Relaxed crystal structures

Mn2VTe5 (P-6m2), relaxed in r2SCAN+rVV10:
{"group": "P-6m2", "cell": {"a": 3.924, "c": 15.727}, "sites": [["Mn", "2g", 0, 0, 0.3892], ["V", "1c", "1/3", "2/3", 0], ["Te", "1f", "2/3", "1/3", 0.5], ["Te", "2h", "1/3", "2/3", 0.2949], ["Te", "2i", "2/3", "1/3", 0.1013]]}

Mn2VTe5 (P-1), relaxed in r2SCAN+rVV10:
{"group": "P-1", "cell": {"a": 6.802, "b": 10.482, "c": 7.297, "alpha": 66.36, "beta": 62.84, "gamma": 70.29}, "sites": [["Mn", "1a", 0, 0, 0], ["Mn", "1g", 0, 0.5, 0.5], ["Mn", "2i", 0.4143, 0.1947, 0.0016], ["V", "2i", 0.2306, 0.5972, -0.0114], ["Te", "2i", 0.2305, 0.9564, 0.2451], ["Te", "2i", 0.4322, 0.5544, 0.2649], ["Te", "2i", 0.6384, 0.1506, 0.2516], ["Te", "2i", 0.8393, 0.7501, 0.2388], ["Te", "2i", 0.0421, 0.3509, 0.2376]]}

Mn2VTe5 (C2), relaxed in r2SCAN+rVV10:
{"group": "C2", "cell": {"a": 19.094, "b": 6.853, "c": 6.672, "beta": 99.56}, "sites": [["V", "4c", 0.7437, 0, 0.2415], ["Mn", "4c", 0.9063, 0.7276, 0.2064], ["Mn", "4c", 0.0093, 0.227, 0.2544], ["Te", "4c", 0.7875, 0.6328, 0.388], ["Te", "4c", 0.7896, 0.8747, 0.8918], ["Te", "4c", 0.8914, 0.4125, 0.9404], ["Te", "4c", 0.8909, 0.072, 0.4081], ["Te", "2a", 0, 0.9056, 0], ["Te", "2b", 0, 0.5479, 0.5]]}

Mn2VTe5 (C2/m), relaxed in r2SCAN+rVV10:
{"group": "C2/m", "cell": {"a": 6.822, "b": 19.804, "c": 6.167, "beta": 89.28}, "sites": [["V", "2a", 0, 0, 0], ["V", "2c", 0, 0, 0.5], ["Mn", "4g", 0, 0.2019, 0], ["Mn", "4g", 0, 0.3973, 0], ["Te", "4i", 0.3356, 0, 0.2468], ["Te", "8j", 0.3276, 0.2003, 0.2464], ["Te", "8j", 0.3364, 0.3993, 0.2537]]}

Mn2VTe5 (C2/m), relaxed in r2SCAN+rVV10:
{"group": "C2/m", "cell": {"a": 6.725, "b": 19.793, "c": 6.732, "beta": 109.69}, "sites": [["V", "2a", 0, 0, 0], ["V", "2d", 0, 0.5, 0.5], ["Mn", "4g", 0, 0.205, 0], ["Mn", "4g", 0, 0.397, 0], ["Te", "4i", 0.7366, 0, 0.237], ["Te", "8j", 0.7553, 0.1981, 0.2477], ["Te", "8j", 0.749, 0.4001, 0.2474]]}

Mn2VTe5 (P-1), relaxed in r2SCAN+rVV10:
{"group": "P-1", "cell": {"a": 6.814, "b": 10.658, "c": 7.776, "alpha": 65.34, "beta": 105.16, "gamma": 72.44}, "sites": [["V", "2i", 0.8283, 0.4097, 0.0033], ["Mn", "2i", 0.5961, 0.7968, 0.0046], ["Mn", "2i", 0.1835, 0.8656, 0.3397], ["Te", "2i", 0.7584, 0.9048, 0.2435], ["Te", "2i", 0.1989, 0.1279, 0.2553], ["Te", "2i", 0.4019, 0.6675, 0.2519], ["Te", "2i", 0.5884, 0.3097, 0.229], ["Te", "2i", -0.0252, 0.5081, 0.2527]]}

Mn2VTe5 (P-1), relaxed in r2SCAN+rVV10:
{"group": "P-1", "cell": {"a": 6.869, "b": 10.474, "c": 7.219, "alpha": 121.54, "beta": 90.17, "gamma": 71.25}, "sites": [["V", "1a", 0, 0, 0], ["V", "1f", 0.5, 0, 0.5], ["Mn", "2i", 0.1866, 0.6015, -0.0004], ["Mn", "2i", 0.4048, 0.2093, 0.0167], ["Te", "2i", 0.2854, 0.1006, 0.2494], ["Te", "2i", 0.4802, 0.6984, 0.2482], ["Te", "2i", 0.6977, 0.3014, 0.254], ["Te", "2i", 0.885, 0.9068, 0.261], ["Te", "2i", 0.0836, 0.504, 0.2585]]}

Mn2VTe5 (Pbca), relaxed in r2SCAN+rVV10:
{"group": "Pbca", "cell": {"a": 6.892, "b": 6.831, "c": 37.097}, "sites": [["Mn", "8c", 0.9385, 0.8449, 0.9712], ["Mn", "8c", 0.497, 0.8272, 0.8873], ["V", "8c", -0.0005, 0.8306, 0.7948], ["Te", "8c", 0.9342, 0.2401, 0.9626], ["Te", "8c", 0.112, 0.7132, 0.9087], ["Te", "8c", 0.8816, 0.9444, 0.8644], ["Te", "8c", 0.1237, 0.453, 0.816], ["Te", "8c", 0.8806, 0.212, 0.7742]]}

Mn2VTe5 (Cc), relaxed in r2SCAN+rVV10:
{"group": "Cc", "cell": {"a": 89.572, "b": 6.84, "c": 6.783, "beta": 90.02}, "sites": [["Mn", "4a", 0, 0.498, 0.133], ["Mn", "4a", 0.024, 0.0009, 0.1378], ["Mn", "4a", 0.976, 0.0009, 0.1374], ["Mn", "4a", 0.0438, 0.4875, 0.129], ["Mn", "4a", 0.9562, 0.4875, 0.1285], ["Mn", "4a", 0.0784, 0.753, 0.0056], ["Mn", "4a", 0.1173, 0.2496, 0.0122], ["V", "4a", 0.1556, 0.7496, 0.0112], ["V", "4a", 0.193, 0.2497, 0.0119], ["V", "4a", 0.2306, 0.75, 0.0118], ["V", "4a", 0.2683, 0.2504, 0.0117], ["V", "4a", 0.3056, 0.7504, 0.0124], ["Mn", "4a", 0.3438, 0.2462, 0.0116], ["Mn", "4a", 0.3829, 0.7473, 0.0136], ["Mn", "4a", 0.4217, 0.2536, 0.006], ["Te", "4a", 0, 0.1648, 0.384], ["Te", "4a", 0.0225, 0.3296, 0.8825], ["Te", "4a", 0.9775, 0.3297, 0.8823], ["Te", "4a", 0.0472, 0.1729, 0.3923], ["Te", "4a", 0.9529, 0.1726, 0.392], ["Te", "4a", 0.0698, 0.3706, 0.8952], ["Te", "4a", 0.0876, 0.1262, 0.1288], ["Te", "4a", 0.108, 0.3653, 0.6303], ["Te", "4a", 0.1268, 0.1363, 0.3987], ["Te", "4a", 0.1468, 0.3723, 0.889], ["Te", "4a", 0.1643, 0.1293, 0.1305], ["Te", "4a", 0.1842, 0.3698, 0.6311], ["Te", "4a", 0.202, 0.1296, 0.392], ["Te", "4a", 0.2217, 0.3701, 0.8925], ["Te", "4a", 0.2396, 0.1299, 0.1311], ["Te", "4a", 0.2592, 0.3704, 0.6318], ["Te", "4a", 0.2771, 0.1304, 0.3925], ["Te", "4a", 0.2969, 0.3713, 0.8926], ["Te", "4a", 0.3143, 0.1268, 0.1347], ["Te", "4a", 0.3344, 0.3647, 0.6251], ["Te", "4a", 0.3533, 0.1361, 0.3961], ["Te", "4a", 0.3734, 0.3654, 0.8975], ["Te", "4a", 0.3919, 0.1341, 0.1286], ["Te", "4a", 0.4125, 0.3747, 0.6293], ["Te", "4a", 0.4302, 0.1291, 0.3944]]}

Mn2VTe5 (C2/c), relaxed in r2SCAN+rVV10:
{"group": "C2/c", "cell": {"a": 17.01, "b": 6.96, "c": 6.976, "beta": 87.55}, "sites": [["V", "4d", 0.25, 0.25, 0.5], ["Mn", "8f", 0.0604, 0.2603, 0.0454], ["Te", "8f", 0.1005, 0.3808, 0.4059], ["Te", "4e", 0, 0.9438, 0.25], ["Te", "8f", 0.2049, 0.1272, 0.8861]]}

Mn2VTe5 (C2/m), relaxed in r2SCAN+rVV10:
{"group": "C2/m", "cell": {"a": 34.316, "b": 3.983, "c": 9.101, "beta": 138.54}, "sites": [["V", "2a", 0, 0, 0], ["V", "2d", 0, 0.5, 0.5], ["Mn", "4i", 0.202, 0, 0.0049], ["Mn", "4i", 0.3974, 0, 0.9728], ["Te", "4i", 0.1173, 0, 0.2664], ["Te", "4i", 0.3178, 0, 0.2517], ["Te", "4i", 0.5176, 0, 0.252], ["Te", "4i", 0.7163, 0, 0.2509], ["Te", "4i", 0.9161, 0, 0.243]]}

Mn2VTe5 (P1), relaxed in r2SCAN+rVV10:
{"group": "P1", "cell": {"a": 7.939, "b": 17.257, "c": 7.206, "alpha": 86.1, "beta": 56.61, "gamma": 83.35}, "sites": [["V", "1a", 0.75, 0, 0.5], ["V", "1a", 0.1494, 0.4009, 0.5073], ["V", "1a", 0.6781, 0.2004, 0.0044], ["V", "1a", 0.0862, 0.6024, 0.0074], ["Mn", "1a", 0.0054, -0.0061, 0.9868], ["Mn", "1a", 0.4813, 0.0043, 0.0237], ["Mn", "1a", 0.2089, 0.2006, 0.0054], ["Mn", "1a", 0.4035, 0.3951, 0.9867], ["Mn", "1a", 0.881, 0.4059, 0.0255], ["Mn", "1a", 0.6023, 0.6007, 0.0048], ["Mn", "1a", 0.8038, 0.7972, -0.0002], ["Mn", "1a", 0.2873, 0.7968, 0.0035], ["Te", "1a", 0.8388, 0.1331, 0.2453], ["Te", "1a", 0.3249, 0.1342, 0.2774], ["Te", "1a", 0.5328, 0.3321, 0.2554], ["Te", "1a", 0.0301, 0.3326, 0.265], ["Te", "1a", 0.2357, 0.5343, 0.2541], ["Te", "1a", 0.7267, 0.5369, 0.2731], ["Te", "1a", 0.9313, 0.7332, 0.2593], ["Te", "1a", 0.4401, 0.7322, 0.249], ["Te", "1a", 0.6318, 0.9314, 0.2614], ["Te", "1a", 0.1353, 0.9293, 0.2623], ["Te", "1a", 0.1612, 0.8622, 0.7398], ["Te", "1a", 0.6476, 0.8678, 0.7614], ["Te", "1a", 0.4508, 0.6652, 0.7573], ["Te", "1a", 0.9594, 0.6657, 0.7441], ["Te", "1a", 0.7529, 0.4694, 0.7479], ["Te", "1a", 0.2477, 0.4693, 0.7586], ["Te", "1a", 0.046, 0.2676, 0.7637], ["Te", "1a", 0.5657, 0.2647, 0.7301], ["Te", "1a", 0.3551, 0.0685, 0.7465], ["Te", "1a", 0.8479, 0.0675, 0.7562]]}

Mn2VTe5 (P1), relaxed in r2SCAN+rVV10:
{"group": "P1", "cell": {"a": 6.856, "b": 10.535, "c": 7.204, "alpha": 65.73, "beta": 61.83, "gamma": 70.78}, "sites": [["Mn", "1a", 0, 0, 0], ["V", "1a", 0.0018, 0.4996, 0.4986], ["Mn", "1a", 0.4178, 0.1947, -0.0007], ["Mn", "1a", 0.5877, 0.8034, -0.002], ["V", "1a", 0.209, 0.6043, 0.9922], ["Mn", "1a", 0.7947, 0.3945, 0.0122], ["Te", "1a", 0.2302, 0.9511, 0.2512], ["Te", "1a", 0.436, 0.5511, 0.2568], ["Te", "1a", 0.6375, 0.1485, 0.2552], ["Te", "1a", 0.8322, 0.7498, 0.2494], ["Te", "1a", 0.0469, 0.3496, 0.2439], ["Te", "1a", 0.7729, 0.0431, 0.7482], ["Te", "1a", 0.57, 0.4506, 0.7437], ["Te", "1a", 0.3602, 0.8529, 0.7458], ["Te", "1a", 0.1738, 0.2505, 0.7451], ["Te", "1a", 0.9635, 0.6498, 0.7517]]}

Mn2VTe5 (P-1), relaxed in r2SCAN+rVV10:
{"group": "P-1", "cell": {"a": 7.301, "b": 7.878, "c": 15.454, "alpha": 75.2, "beta": 81.54, "gamma": 74.67}, "sites": [["Mn", "2i", 0.0015, 0.2458, 0.0015], ["Mn", "2i", 0.2025, 0.1049, 0.698], ["Mn", "2i", 0.2148, 0.8434, 0.1967], ["Mn", "2i", 0.3849, 0.9624, 0.3997], ["V", "2i", 0.212, 0.3537, 0.2137], ["V", "2i", 0.3859, 0.4429, 0.3867], ["Te", "2i", 0.0585, 0.8196, 0.8146], ["Te", "2i", 0.0596, 0.3275, 0.8165], ["Te", "2i", 0.1085, 0.2778, 0.3905], ["Te", "2i", 0.1374, 0.7717, 0.3808], ["Te", "2i", 0.2539, 0.4251, 0.0263], ["Te", "2i", 0.2685, 0.9236, 0.016], ["Te", "2i", 0.3378, 0.8718, 0.5841], ["Te", "2i", 0.3488, 0.3813, 0.5776], ["Te", "2i", 0.4684, 0.0303, 0.2131], ["Te", "2i", 0.4878, 0.524, 0.2103]]}
